Relaxed point defects in MgZn4Se5 (P3m1)

Each is one defect in a periodic cell, named by the atoms that it adds and removes. Nearby atoms may have rearranged, and its site needn't be the most stable one. Unless it was free, the lattice is the bulk crystal's, which may come from another functional.

One Mg vacancy (Mg17Se90Zn72, charge -1, atomic moments summing to 0.6 μB), relaxed in r2SCAN:
179
Lattice="12.1139 0 0 6.0569 10.4909 0 0 0 33.2067" pbc="T T T"
Mg 14.032 3.428 0.028
Mg 10.168 3.474 0.032
Mg 12.142 7.021 0
Mg 8.079 7.056 0.024
Mg 9.977 10.463 0.019
Se 12.07 2.106 0.879
Se 4.017 2.33 0.92
Se 8.075 2.376 0.938
Se 6.084 5.806 0.941
Se 10.118 5.849 0.919
Se 14.185 5.843 0.888
Se 7.868 9.386 0.888
Se 12.146 9.382 0.886
Se 16.345 9.434 0.926
Zn 12.086 2.314 3.253
Zn 14.131 5.827 3.326
Zn 8.036 9.311 3.268
Zn 12.111 9.325 3.325
Zn 16.198 9.349 3.332
Zn 4.012 2.318 3.352
Zn 8.068 2.336 3.373
Zn 6.055 5.818 3.376
Zn 10.082 5.822 3.355
Se 0.012 0.013 4.242
Se 6.035 3.484 4.199
Se 10.096 3.497 4.191
Se 14.107 3.499 4.162
Se 8.073 6.996 4.194
Se 12.116 6.998 4.176
Se 16.147 7.005 4.176
Se 10.081 10.47 4.161
Se 14.139 10.483 4.172
Mg 4.036 0.001 6.731
Mg 8.085 0.005 6.743
Mg 14.129 3.5 6.731
Mg 4.044 7.003 6.745
Mg 12.121 7.002 6.746
Mg 0.006 0.007 6.783
Mg 6.056 3.499 6.761
Mg 10.101 3.502 6.751
Mg 8.08 7.001 6.753
Se 4.033 2.332 7.707
Se 8.081 2.336 7.714
Se 12.119 2.345 7.725
Se 6.061 5.835 7.715
Se 10.103 5.836 7.714
Se 14.141 5.831 7.708
Se 8.088 9.328 7.725
Se 12.118 9.337 7.708
Se 16.152 9.329 7.723
Zn 4.027 2.325 10.157
Zn 8.072 2.326 10.16
Zn 12.109 2.331 10.165
Zn 6.051 5.826 10.161
Zn 10.09 5.824 10.16
Zn 14.128 5.823 10.157
Zn 8.073 9.321 10.165
Zn 12.107 9.323 10.157
Zn 16.145 9.321 10.165
Se 4.037 0 10.981
Se 8.073 -0.001 10.981
Se 12.112 0 10.982
Se 6.052 3.494 10.973
Se 10.092 3.497 10.983
Se 14.131 3.497 10.982
Se 8.074 6.992 10.982
Se 12.112 6.994 10.975
Se 16.149 6.992 10.981
Zn 0.012 0.011 13.439
Zn 4.051 0.011 13.438
Zn 8.087 0.011 13.438
Zn 2.032 3.509 13.438
Zn 6.067 3.507 13.43
Zn 10.106 3.509 13.439
Zn 4.049 7.004 13.438
Zn 8.087 7.005 13.439
Zn 12.125 7.005 13.432
Se 4.046 2.339 14.257
Se 8.081 2.339 14.256
Se 12.122 2.339 14.258
Se 6.064 5.834 14.256
Se 10.104 5.837 14.257
Se 14.139 5.837 14.256
Se 8.084 9.333 14.259
Se 12.122 9.332 14.257
Se 16.159 9.333 14.258
Zn 4.03 2.325 16.721
Zn 8.068 2.325 16.721
Zn 12.106 2.325 16.722
Zn 6.049 5.82 16.721
Zn 10.088 5.822 16.721
Zn 14.125 5.821 16.72
Zn 8.069 9.318 16.722
Zn 12.106 9.317 16.721
Zn 16.143 9.318 16.722
Se 6.052 3.492 17.537
Se 10.09 3.494 17.536
Se 14.128 3.493 17.537
Se 8.071 6.988 17.535
Se 12.11 6.989 17.538
Se 16.146 6.989 17.536
Se 10.091 10.488 17.536
Se 14.126 10.487 17.535
Se 18.166 10.487 17.535
Zn 0.002 0.003 20.003
Zn 4.04 0.002 20.004
Zn 8.08 0.003 20.004
Zn 2.022 3.5 20.004
Zn 6.059 3.5 20.005
Zn 10.097 3.499 20.004
Zn 4.041 6.997 20.004
Zn 8.079 6.997 20.004
Zn 12.116 6.997 20.006
Se 4.038 2.331 20.82
Se 8.075 2.332 20.82
Se 12.115 2.332 20.818
Se 6.058 5.83 20.82
Se 10.095 5.828 20.819
Se 14.133 5.829 20.82
Se 8.075 9.326 20.819
Se 12.115 9.327 20.82
Se 16.152 9.325 20.82
Zn 4.029 2.325 23.297
Zn 8.066 2.326 23.297
Zn 12.105 2.326 23.295
Zn 6.049 5.82 23.297
Zn 10.087 5.821 23.296
Zn 14.123 5.821 23.297
Zn 8.068 9.318 23.295
Zn 12.105 9.319 23.297
Zn 16.142 9.318 23.296
Se 6.05 3.493 24.096
Se 10.089 3.493 24.089
Se 14.128 3.494 24.09
Se 8.071 6.99 24.088
Se 12.108 6.99 24.094
Se 16.146 6.988 24.087
Se 10.09 10.487 24.09
Se 14.126 10.489 24.088
Se 18.165 10.488 24.076
Zn 0.009 0.006 26.552
Zn 4.037 0.005 26.567
Zn 8.081 0.006 26.564
Zn 6.062 3.501 26.574
Zn 10.104 3.501 26.566
Zn 14.131 3.497 26.568
Zn 4.044 7.001 26.563
Zn 8.079 7.003 26.566
Zn 12.122 6.998 26.57
Se 16.157 9.332 27.342
Se 4.037 2.334 27.369
Se 8.082 2.333 27.368
Se 12.113 2.328 27.362
Se 6.057 5.832 27.367
Se 10.096 5.832 27.36
Se 14.14 5.828 27.366
Se 8.075 9.329 27.359
Se 12.114 9.33 27.365
Zn 6.053 5.84 29.85
Zn 10.072 5.811 29.839
Zn 14.13 5.81 29.847
Zn 12.101 9.329 29.844
Zn 7.966 9.367 29.845
Zn 16.244 9.375 29.819
Zn 12.098 2.216 29.852
Zn 4.01 2.314 29.853
Zn 8.085 2.321 29.852
Se 6.047 3.492 30.619
Se 10.102 3.49 30.642
Se 14.11 3.486 30.643
Se 8.076 7.003 30.637
Se 12.106 6.991 30.631
Se 16.144 7.012 30.624
Se 10.072 10.473 30.638
Se 14.148 10.475 30.624
Se 18.16 10.484 30.769
Mg 8.191 0.052 33.2
Mg 6.037 3.488 33.186
Mg 4.128 7.066 33.201

One Zn vacancy (Mg18Se90Zn71, charge -2), relaxed in r2SCAN:
179
Lattice="12.1139 0 0 6.0569 10.4909 0 0 0 33.2067" pbc="T T T"
Se 4.042 2.335 0.938
Se 8.081 2.334 0.938
Se 12.118 2.335 0.939
Se 6.062 5.832 0.938
Se 10.098 5.831 0.938
Se 14.137 5.831 0.938
Se 8.079 9.328 0.938
Se 12.117 9.328 0.938
Se 16.156 9.329 0.938
Zn 4.032 2.326 3.376
Zn 8.071 2.325 3.376
Zn 12.108 2.325 3.376
Zn 6.051 5.823 3.376
Zn 10.089 5.822 3.376
Zn 14.127 5.822 3.376
Zn 8.069 9.32 3.375
Zn 12.108 9.319 3.376
Zn 16.146 9.32 3.376
Se 2.017 3.494 4.21
Se 6.055 3.494 4.209
Se 10.093 3.494 4.21
Se 8.074 6.992 4.21
Se 12.112 6.991 4.21
Se 16.149 6.992 4.21
Se 6.055 10.489 4.211
Se 10.093 10.488 4.21
Se 14.13 10.488 4.21
Mg 0.007 0.006 6.784
Mg 4.044 0.006 6.783
Mg 8.083 0.006 6.783
Mg 2.026 3.502 6.784
Mg 6.064 3.502 6.783
Mg 10.102 3.502 6.784
Mg 4.045 7 6.783
Mg 8.083 7 6.783
Mg 12.121 6.999 6.783
Se 4.046 2.338 7.725
Se 8.084 2.338 7.725
Se 12.122 2.338 7.727
Se 6.065 5.835 7.724
Se 10.103 5.835 7.725
Se 14.141 5.835 7.725
Se 8.084 9.332 7.725
Se 12.122 9.332 7.723
Se 16.16 9.332 7.725
Zn 4.036 2.329 10.188
Zn 8.074 2.329 10.188
Zn 12.111 2.329 10.19
Zn 6.055 5.826 10.187
Zn 10.093 5.827 10.188
Zn 14.131 5.826 10.188
Zn 8.074 9.323 10.188
Zn 12.112 9.323 10.185
Zn 16.149 9.323 10.188
Se 0 -0.001 10.991
Se 4.04 0 10.991
Se 8.075 0 10.991
Se 2.02 3.498 10.991
Se 6.057 3.498 10.99
Se 10.095 3.498 10.991
Se 4.039 6.994 10.991
Se 8.076 6.994 10.99
Se 12.114 6.995 10.991
Zn 0.009 0.009 13.476
Zn 4.048 0.006 13.476
Zn 8.082 0.006 13.476
Zn 2.028 3.505 13.476
Zn 6.065 3.505 13.475
Zn 10.104 3.505 13.476
Zn 4.046 7.002 13.475
Zn 8.085 7.002 13.475
Zn 12.122 7.005 13.476
Se 4.045 2.335 14.267
Se 8.08 2.335 14.267
Se 12.12 2.337 14.262
Se 6.063 5.834 14.271
Se 10.101 5.835 14.269
Se 14.138 5.835 14.268
Se 8.083 9.33 14.269
Se 12.119 9.33 14.281
Se 16.156 9.33 14.266
Zn 4.026 2.327 16.766
Zn 8.073 2.326 16.765
Zn 12.106 2.323 16.767
Zn 6.049 5.82 16.77
Zn 10.086 5.814 16.768
Zn 14.126 5.815 16.767
Zn 8.063 9.32 16.768
Zn 12.104 9.315 16.782
Zn 16.148 9.321 16.765
Se 10.09 3.491 17.545
Se 14.128 3.492 17.543
Se 18.164 10.486 17.544
Se 6.053 3.49 17.551
Se 8.071 6.99 17.551
Se 12.109 6.983 17.554
Se 16.147 6.991 17.551
Se 10.087 10.489 17.553
Se 14.128 10.487 17.553
Zn 4.028 0.008 20.061
Zn 8.085 0.006 20.06
Zn 12.115 0.103 20.058
Zn 10.181 3.448 20.058
Zn 6.062 3.488 20.055
Zn 14.054 3.452 20.057
Zn 8.091 7.004 20.055
Zn 12.116 6.981 20.062
Zn 16.146 7.005 20.055
Se 4.034 2.34 20.809
Se 8.082 2.335 20.812
Se 6.059 5.83 20.823
Se 10.092 5.815 20.812
Se 14.139 5.819 20.809
Se 8.063 9.33 20.812
Se 12.111 9.323 20.818
Se 16.16 9.33 20.812
Se 12.118 2.335 20.907
Zn 3.97 2.389 23.309
Zn 8.139 2.378 23.314
Zn 10.068 5.709 23.313
Zn 14.151 5.731 23.308
Zn 6.055 5.827 23.308
Zn 12.097 9.309 23.3
Zn 7.963 9.361 23.314
Zn 16.23 9.357 23.313
Se 4.02 0.004 24.049
Se 12.094 0.106 24.027
Se 10.17 3.425 24.029
Se 14.067 3.453 24.029
Se 12.109 6.968 24.05
Se 6.059 3.486 24.059
Se 8.085 7 24.053
Se 16.143 7.001 24.057
Se 14.126 10.485 24.051
Zn 12.118 0.01 26.407
Zn 2.035 3.508 26.407
Zn 10.099 3.501 26.408
Zn 4.038 0.009 26.481
Zn 8.081 0.004 26.483
Zn 6.064 3.496 26.494
Zn 8.089 7.004 26.488
Zn 12.12 6.991 26.482
Zn 16.153 7.004 26.493
Se 4.041 2.336 27.326
Se 8.081 2.332 27.325
Se 12.121 2.339 27.322
Se 6.061 5.832 27.328
Se 10.097 5.825 27.321
Se 14.138 5.829 27.326
Se 8.073 9.331 27.321
Se 12.111 9.324 27.32
Se 16.156 9.332 27.323
Zn 4.03 2.325 29.749
Zn 8.071 2.325 29.747
Zn 12.105 2.321 29.728
Zn 10.087 5.816 29.743
Zn 14.125 5.819 29.749
Zn 8.066 9.321 29.743
Zn 12.105 9.317 29.749
Zn 16.146 9.32 29.746
Zn 6.051 5.822 29.757
Se 2.015 3.493 30.617
Se 6.054 3.493 30.617
Se 10.09 3.492 30.617
Se 8.075 6.992 30.614
Se 12.108 6.99 30.616
Se 16.148 6.991 30.616
Se 6.052 10.485 30.618
Se 10.091 10.485 30.616
Se 14.127 10.486 30.617
Mg 0.003 0.003 33.169
Mg 4.041 0.002 33.171
Mg 8.078 0.002 33.172
Mg 2.022 3.499 33.169
Mg 6.06 3.499 33.172
Mg 10.099 3.499 33.169
Mg 4.041 6.996 33.172
Mg 8.079 6.996 33.17
Mg 12.116 6.995 33.171

One Zn vacancy (Mg18Se90Zn71, charge -1, atomic moments summing to 0.7 μB), relaxed in r2SCAN:
179
Lattice="12.1139 0 0 6.0569 10.4909 0 0 0 33.2067" pbc="T T T"
Se 4.042 2.335 0.932
Se 8.081 2.334 0.932
Se 12.118 2.334 0.933
Se 6.061 5.831 0.933
Se 10.099 5.83 0.932
Se 14.137 5.831 0.932
Se 8.079 9.328 0.932
Se 12.119 9.328 0.933
Se 16.156 9.329 0.932
Zn 4.032 2.326 3.378
Zn 8.071 2.326 3.378
Zn 12.108 2.326 3.378
Zn 6.051 5.822 3.378
Zn 10.089 5.822 3.378
Zn 14.127 5.822 3.378
Zn 8.069 9.319 3.378
Zn 12.108 9.319 3.379
Zn 16.146 9.32 3.378
Se 2.016 3.494 4.207
Se 6.055 3.494 4.206
Se 10.093 3.494 4.207
Se 4.035 6.991 4.206
Se 8.074 6.991 4.206
Se 12.111 6.991 4.206
Se 6.055 10.489 4.207
Se 10.092 10.488 4.206
Se 14.131 10.488 4.206
Mg 0.007 0.005 6.784
Mg 4.045 0.005 6.783
Mg 8.083 0.005 6.783
Mg 2.026 3.502 6.784
Mg 6.064 3.502 6.783
Mg 10.102 3.502 6.784
Mg 4.045 6.999 6.783
Mg 8.083 6.999 6.783
Mg 12.121 6.999 6.783
Se 4.046 2.338 7.726
Se 8.084 2.337 7.727
Se 12.122 2.338 7.727
Se 6.065 5.834 7.726
Se 10.103 5.835 7.726
Se 14.141 5.835 7.726
Se 8.084 9.331 7.726
Se 12.122 9.332 7.726
Se 16.16 9.331 7.726
Zn 4.036 2.329 10.185
Zn 8.073 2.329 10.185
Zn 12.111 2.329 10.187
Zn 6.055 5.826 10.185
Zn 10.092 5.826 10.185
Zn 14.131 5.826 10.185
Zn 8.073 9.323 10.185
Zn 12.112 9.323 10.184
Zn 16.149 9.323 10.185
Se 0 0 10.993
Se 4.038 0 10.994
Se 8.076 0 10.994
Se 2.02 3.498 10.993
Se 6.057 3.497 10.994
Se 10.095 3.498 10.993
Se 4.038 6.994 10.994
Se 8.076 6.994 10.994
Se 12.114 6.995 10.994
Zn 0.01 0.009 13.468
Zn 4.047 0.008 13.468
Zn 8.084 0.008 13.469
Zn 2.029 3.506 13.467
Zn 6.066 3.505 13.468
Zn 10.104 3.507 13.467
Zn 4.046 7.004 13.468
Zn 8.086 7.003 13.468
Zn 12.122 7.003 13.468
Se 4.044 2.336 14.269
Se 8.082 2.337 14.268
Se 12.12 2.338 14.259
Se 6.062 5.834 14.267
Se 10.101 5.835 14.269
Se 14.138 5.835 14.269
Se 8.082 9.331 14.269
Se 12.119 9.33 14.274
Se 16.157 9.332 14.267
Zn 4.025 2.323 16.747
Zn 8.075 2.326 16.746
Zn 12.106 2.325 16.739
Zn 6.052 5.824 16.744
Zn 10.087 5.817 16.749
Zn 14.121 5.818 16.747
Zn 8.063 9.321 16.749
Zn 16.15 9.325 16.746
Zn 12.105 9.317 16.754
Se 12.11 0.002 17.55
Se 6.052 3.493 17.543
Se 10.094 3.491 17.549
Se 14.127 3.492 17.545
Se 16.146 6.991 17.545
Se 8.072 6.991 17.551
Se 12.108 6.988 17.56
Se 10.088 10.486 17.559
Se 14.129 10.487 17.556
Zn 4.026 0.004 20.047
Zn 8.093 0.01 20.044
Zn 12.126 0.12 20.042
Zn 6.067 3.495 20.021
Zn 10.204 3.453 20.039
Zn 14.047 3.454 20.032
Zn 8.092 7.007 20.034
Zn 12.112 6.983 20.048
Zn 16.153 7.008 20.024
Se 4.032 2.34 20.807
Se 8.087 2.341 20.814
Se 6.057 5.827 20.818
Se 10.089 5.815 20.815
Se 14.139 5.821 20.812
Se 8.061 9.329 20.815
Se 12.115 9.326 20.813
Se 16.166 9.331 20.816
Se 12.122 2.339 20.957
Zn 3.992 2.317 23.27
Zn 8.116 2.345 23.284
Zn 10.056 5.74 23.294
Zn 6.043 5.818 23.283
Zn 14.112 5.785 23.278
Zn 7.969 9.334 23.296
Zn 12.095 9.309 23.272
Zn 16.207 9.352 23.289
Se 12.104 0.079 24.035
Se 10.135 3.457 24.042
Se 2.026 3.495 24.077
Se 6.046 3.482 24.069
Se 8.064 6.986 24.067
Se 12.094 6.979 24.059
Se 16.14 6.992 24.068
Se 10.074 10.471 24.059
Se 14.125 10.48 24.056
Zn 10.1 3.511 26.434
Zn 6.07 10.487 26.422
Zn 4.042 0.001 26.5
Zn 8.084 0.005 26.496
Zn 2.027 3.505 26.486
Zn 6.068 3.5 26.52
Zn 8.091 7.005 26.511
Zn 12.116 6.999 26.501
Zn 16.158 7.007 26.518
Se 4.046 2.33 27.332
Se 8.086 2.333 27.323
Se 12.117 2.332 27.316
Se 6.063 5.833 27.333
Se 10.1 5.828 27.33
Se 14.136 5.837 27.333
Se 8.077 9.332 27.329
Se 12.12 9.329 27.327
Se 16.16 9.335 27.324
Zn 12.107 2.323 29.74
Zn 4.027 2.32 29.776
Zn 8.073 2.323 29.764
Zn 6.047 5.818 29.778
Zn 10.086 5.814 29.769
Zn 14.123 5.816 29.776
Zn 8.063 9.318 29.767
Zn 12.105 9.315 29.772
Zn 16.147 9.32 29.763
Se 12.109 -0.001 30.611
Se 6.054 3.488 30.612
Se 10.094 3.488 30.612
Se 14.126 3.489 30.614
Se 8.071 6.988 30.612
Se 12.107 6.987 30.614
Se 16.146 6.991 30.612
Se 10.089 10.483 30.614
Se 14.128 10.486 30.61
Mg 0.003 0.003 33.178
Mg 4.041 0.002 33.182
Mg 8.079 0.002 33.179
Mg 2.021 3.498 33.181
Mg 6.061 3.499 33.181
Mg 10.099 3.498 33.179
Mg 4.041 6.997 33.181
Mg 8.079 6.996 33.181
Mg 12.117 6.996 33.182

One interstitial Se atom (Mg18Se91Zn72, charge -2), loosely relaxed in r2SCAN:
181
Lattice="12.1139 0 0 6.0569 10.4909 0 0 0 33.2067" pbc="T T T"
Mg 6.066 3.502 -0.002
Mg 10.115 3.492 0.022
Mg 8.081 7.02 0.031
Se 8.083 2.32 0.941
Se 14.129 5.719 0.874
Se 6.05 5.838 0.942
Se 10.112 5.838 0.943
Se 16.163 9.325 0.9
Se 12.044 9.355 0.881
Se 4.127 2.373 1.077
Se 12.033 2.354 1.129
Se 8.063 9.241 1.153
Zn 14.129 5.788 3.3
Zn 12.083 9.331 3.305
Zn 16.154 9.323 3.323
Zn 8.066 2.322 3.374
Zn 6.047 5.815 3.374
Zn 10.097 5.821 3.373
Zn 4.049 2.331 3.451
Zn 12.073 2.337 3.496
Zn 8.064 9.266 3.512
Se 12.131 6.996 4.182
Se 16.134 6.989 4.189
Se 14.123 10.474 4.19
Se 6.077 3.503 4.267
Se 10.05 3.515 4.284
Se 14.133 3.503 4.272
Se 8.073 6.926 4.293
Se 10.107 10.478 4.276
Se 18.141 10.471 4.289
Mg 8.089 0.009 6.741
Mg 4.049 7.004 6.741
Mg 12.13 7.005 6.735
Mg 0.002 0.005 6.815
Mg 4.064 0.008 6.806
Mg 2.036 3.517 6.802
Mg 6.085 3.516 6.802
Mg 10.094 3.517 6.815
Mg 8.09 6.985 6.822
Se 14.147 5.856 7.74
Se 12.144 9.326 7.741
Se 16.148 9.326 7.746
Se 4.059 2.347 7.756
Se 8.089 2.325 7.763
Se 12.126 2.348 7.756
Se 6.053 5.847 7.765
Se 10.13 5.85 7.768
Se 8.093 9.333 7.757
Zn 4.039 2.333 10.181
Zn 8.077 2.327 10.191
Zn 12.115 2.332 10.182
Zn 6.052 5.831 10.193
Zn 10.104 5.833 10.196
Zn 14.135 5.834 10.171
Zn 8.078 9.326 10.182
Zn 12.12 9.323 10.172
Zn 16.148 9.323 10.175
Se 0.001 0.002 11.004
Se 4.047 0.002 11.004
Se 8.08 0.001 11.012
Se 2.023 3.505 11.005
Se 6.061 3.5 11.011
Se 10.1 3.501 11.01
Se 8.08 6.998 11.01
Se 12.125 7.001 11.013
Se 16.152 7 11.013
Zn 0.017 0.016 13.454
Zn 4.056 0.015 13.454
Zn 8.093 0.013 13.461
Zn 2.036 3.515 13.455
Zn 6.074 3.513 13.46
Zn 10.111 3.512 13.46
Zn 4.052 7.011 13.462
Zn 8.092 7.01 13.459
Zn 12.131 7.011 13.461
Se 4.051 2.343 14.266
Se 8.088 2.342 14.269
Se 12.128 2.344 14.265
Se 6.069 5.842 14.269
Se 10.107 5.84 14.268
Se 14.145 5.84 14.269
Se 8.089 9.339 14.265
Se 12.126 9.339 14.269
Se 16.167 9.339 14.269
Zn 4.033 2.327 16.724
Zn 8.073 2.327 16.727
Zn 12.112 2.327 16.724
Zn 6.053 5.825 16.726
Zn 10.092 5.826 16.725
Zn 14.13 5.825 16.727
Zn 8.073 9.324 16.724
Zn 12.111 9.323 16.727
Zn 16.15 9.323 16.727
Se 0.002 0 17.527
Se 4.036 0.001 17.527
Se 8.076 -0.001 17.527
Se 2.019 3.495 17.528
Se 6.055 3.495 17.524
Se 10.097 3.496 17.523
Se 4.038 6.994 17.527
Se 8.076 6.995 17.523
Se 12.113 6.993 17.527
Zn 0.011 0.008 19.997
Zn 4.039 0.009 19.997
Zn 8.082 0.008 19.997
Zn 2.024 3.494 19.998
Zn 6.06 3.501 19.993
Zn 10.106 3.503 19.991
Zn 4.049 6.998 19.997
Zn 8.084 7.004 19.991
Zn 12.112 6.995 19.997
Se 4.044 2.335 20.805
Se 8.083 2.344 20.779
Se 12.117 2.334 20.805
Se 6.071 5.83 20.783
Se 10.089 5.827 20.794
Se 14.136 5.828 20.77
Se 8.08 9.329 20.804
Se 12.113 9.329 20.774
Se 16.16 9.331 20.778
Zn 14.127 5.805 23.247
Zn 4.039 2.328 23.296
Zn 12.111 2.324 23.296
Zn 8.083 2.359 23.258
Zn 6.085 5.825 23.265
Zn 10.071 5.818 23.28
Zn 8.071 9.33 23.295
Zn 12.09 9.33 23.253
Zn 16.165 9.33 23.26
Se 8.071 0.019 23.972
Se 4.048 6.98 23.982
Se 12.105 6.987 23.997
Se 0.001 0.001 24.083
Se 4.035 0.002 24.073
Se 2.02 3.493 24.061
Se 6.067 3.506 24.061
Se 10.1 3.499 24.091
Se 8.08 7.006 24.097
Zn 8.081 0.046 26.437
Zn 4.073 6.981 26.45
Zn 12.097 6.984 26.471
Zn 0.038 0.024 26.604
Zn 4.024 0.024 26.59
Zn 2.025 3.487 26.572
Zn 6.088 3.523 26.56
Zn 10.143 3.501 26.604
Zn 8.096 7.072 26.613
Se 16.113 9.309 27.15
Se 14.143 5.871 27.19
Se 12.158 9.315 27.17
Se 8.1 2.338 27.34
Se 4.069 2.362 27.328
Se 6.075 5.856 27.34
Se 12.145 2.336 27.41
Se 10.102 5.846 27.357
Se 8.09 9.377 27.444
Zn 14.156 5.963 29.638
Zn 15.924 9.205 29.581
Zn 12.283 9.266 29.611
Zn 8.127 2.349 29.844
Zn 6.098 5.89 29.843
Zn 4.027 2.312 29.867
Zn 10.104 5.854 29.867
Zn 12.282 2.197 30.013
Zn 8.059 9.604 30.082
Se 14.205 3.774 30.438
Se 17.777 10.296 30.418
Se 10.435 10.412 30.434
Se 8.074 0.012 30.59
Se 6.101 3.541 30.618
Se 10.17 3.5 30.643
Se 12.154 7.016 30.579
Se 16.146 6.994 30.586
Se 8.106 7.1 30.652
Se 1.93 1.059 31.894
Mg 3.887 0.074 33.129
Mg 2.014 3.284 33.114
Mg 0.068 0.032 33.155
Mg 12.145 6.999 33.172
Mg 16.12 6.978 33.172
Mg 14.115 10.471 33.172

One interstitial Se atom (Mg18Se91Zn72, charge -1, atomic moments summing to 0.7 μB), loosely relaxed in r2SCAN:
181
Lattice="12.1139 0 0 6.0569 10.4909 0 0 0 33.2067" pbc="T T T"
Mg 10.069 3.477 0.008
Mg 8.055 6.968 0.047
Mg 6.13 10.458 0.148
Se 8.045 2.307 0.933
Se 14.127 5.645 0.867
Se 6.028 5.779 0.938
Se 10.104 5.811 0.938
Se 12.091 9.291 0.911
Se 16.141 9.275 0.932
Se 4.041 2.258 0.978
Se 12.001 2.329 1.091
Se 8.077 9.162 1.222
Zn 14.115 5.759 3.306
Zn 12.086 9.292 3.348
Zn 4.006 2.275 3.392
Zn 8.052 2.302 3.376
Zn 6.032 5.781 3.38
Zn 10.084 5.792 3.377
Zn 16.144 9.289 3.372
Zn 12.072 2.309 3.489
Zn 8.064 9.213 3.589
Se 2.009 3.466 4.248
Se 6.031 3.454 4.222
Se 12.118 6.956 4.186
Se 16.121 6.951 4.191
Se 14.118 10.457 4.197
Se 10.045 3.48 4.267
Se 8.058 6.867 4.317
Se 10.103 10.449 4.275
Se 18.138 10.45 4.286
Mg 8.079 -0.001 6.762
Mg 2.024 3.496 6.8
Mg 6.058 3.494 6.78
Mg 10.085 3.502 6.818
Mg 4.038 6.987 6.758
Mg 12.123 6.988 6.754
Mg 10.111 10.486 6.82
Mg 18.162 10.484 6.83
Mg 8.08 6.961 6.859
Se 8.07 2.323 7.748
Se 14.137 5.833 7.736
Se 12.134 9.312 7.74
Se 16.14 9.311 7.744
Se 4.044 2.333 7.753
Se 12.115 2.336 7.753
Se 6.037 5.818 7.762
Se 10.126 5.83 7.775
Se 8.082 9.318 7.756
Zn 4.035 2.328 10.188
Zn 8.07 2.324 10.188
Zn 12.112 2.329 10.19
Zn 6.044 5.82 10.201
Zn 10.103 5.825 10.214
Zn 14.131 5.827 10.175
Zn 8.074 9.321 10.192
Zn 12.116 9.321 10.178
Zn 16.145 9.319 10.183
Se 2.02 3.5 11.004
Se 6.057 3.492 11.011
Se 10.093 3.49 11.009
Se 8.074 6.99 11.006
Se 12.124 6.998 11.011
Se 16.146 6.995 11.012
Se 10.099 10.488 11.003
Se 14.134 10.489 11.009
Se 18.168 10.489 11.004
Zn 0.015 0.014 13.458
Zn 4.055 0.014 13.458
Zn 8.09 0.013 13.462
Zn 2.033 3.513 13.458
Zn 6.07 3.509 13.464
Zn 10.109 3.51 13.462
Zn 4.051 7.008 13.464
Zn 8.09 7.007 13.46
Zn 12.129 7.007 13.463
Se 4.046 2.341 14.269
Se 8.087 2.342 14.269
Se 12.126 2.342 14.268
Se 6.068 5.838 14.269
Se 10.105 5.838 14.269
Se 14.144 5.838 14.271
Se 8.088 9.336 14.266
Se 12.124 9.335 14.269
Se 16.164 9.337 14.268
Zn 4.035 2.329 16.726
Zn 8.074 2.329 16.726
Zn 12.112 2.329 16.725
Zn 6.054 5.828 16.725
Zn 10.092 5.827 16.726
Zn 14.131 5.827 16.727
Zn 8.073 9.325 16.723
Zn 12.112 9.324 16.726
Zn 16.15 9.324 16.724
Se 0.001 0.002 17.53
Se 4.038 0 17.529
Se 8.078 0.001 17.531
Se 2.019 3.497 17.53
Se 6.057 3.499 17.528
Se 10.096 3.498 17.528
Se 4.039 6.996 17.53
Se 8.076 6.997 17.527
Se 12.114 6.996 17.529
Zn 0.015 0.016 19.99
Zn 4.045 0.014 19.991
Zn 8.087 0.013 19.992
Zn 2.029 3.502 19.993
Zn 6.065 3.511 19.988
Zn 10.109 3.511 19.988
Zn 4.053 7.006 19.991
Zn 8.087 7.014 19.987
Zn 12.121 7.005 19.99
Se 4.049 2.342 20.801
Se 8.086 2.348 20.78
Se 12.121 2.343 20.804
Se 6.074 5.841 20.789
Se 10.097 5.841 20.789
Se 14.142 5.837 20.777
Se 8.085 9.34 20.803
Se 12.12 9.337 20.785
Se 16.166 9.339 20.783
Zn 8.087 2.369 23.244
Zn 14.142 5.834 23.24
Zn 16.174 9.347 23.249
Zn 4.055 2.347 23.272
Zn 12.119 2.348 23.277
Zn 6.088 5.85 23.256
Zn 10.087 5.851 23.255
Zn 12.117 9.347 23.251
Zn 8.085 9.351 23.273
Se 8.093 0.036 24.011
Se 4.058 7.008 24.014
Se 12.122 7.008 24.014
Se 0.013 0.022 24.076
Se 4.053 0.021 24.069
Se 2.035 3.516 24.052
Se 6.078 3.528 24.064
Se 10.103 3.53 24.065
Se 8.091 7.032 24.091
Zn 8.116 0.067 26.469
Zn 2.063 3.543 26.53
Zn 6.105 3.558 26.544
Zn 10.12 3.571 26.542
Zn 4.088 7.024 26.472
Zn 12.134 7.023 26.473
Zn 0.052 0.063 26.566
Zn 4.069 0.056 26.556
Zn 8.111 7.106 26.58
Se 14.167 5.897 27.241
Se 12.183 9.349 27.221
Se 16.163 9.349 27.233
Se 4.085 2.391 27.317
Se 8.114 2.376 27.331
Se 12.138 2.405 27.312
Se 6.097 5.893 27.337
Se 10.118 5.902 27.347
Se 8.112 9.427 27.427
Zn 14.163 5.919 29.695
Zn 15.961 9.239 29.659
Zn 12.358 9.307 29.654
Zn 4.092 2.349 29.805
Zn 8.115 2.411 29.806
Zn 12.115 2.408 29.792
Zn 6.114 5.931 29.813
Zn 10.096 5.956 29.83
Zn 8.139 9.582 29.967
Se 4.458 0 30.489
Se 11.737 0.054 30.469
Se 14.177 3.676 30.46
Se 8.134 0.078 30.612
Se 6.102 3.594 30.612
Se 10.107 3.618 30.628
Se 12.174 7.043 30.592
Se 16.162 7.019 30.605
Se 8.092 7.164 30.664
Se 1.881 0.806 31.815
Mg 1.946 3.223 33.067
Mg 6.008 3.447 33.195
Mg 12.154 6.945 33.19
Mg 16.106 6.936 33.201
Mg 9.98 10.39 33.168
Mg 14.125 10.462 33.194
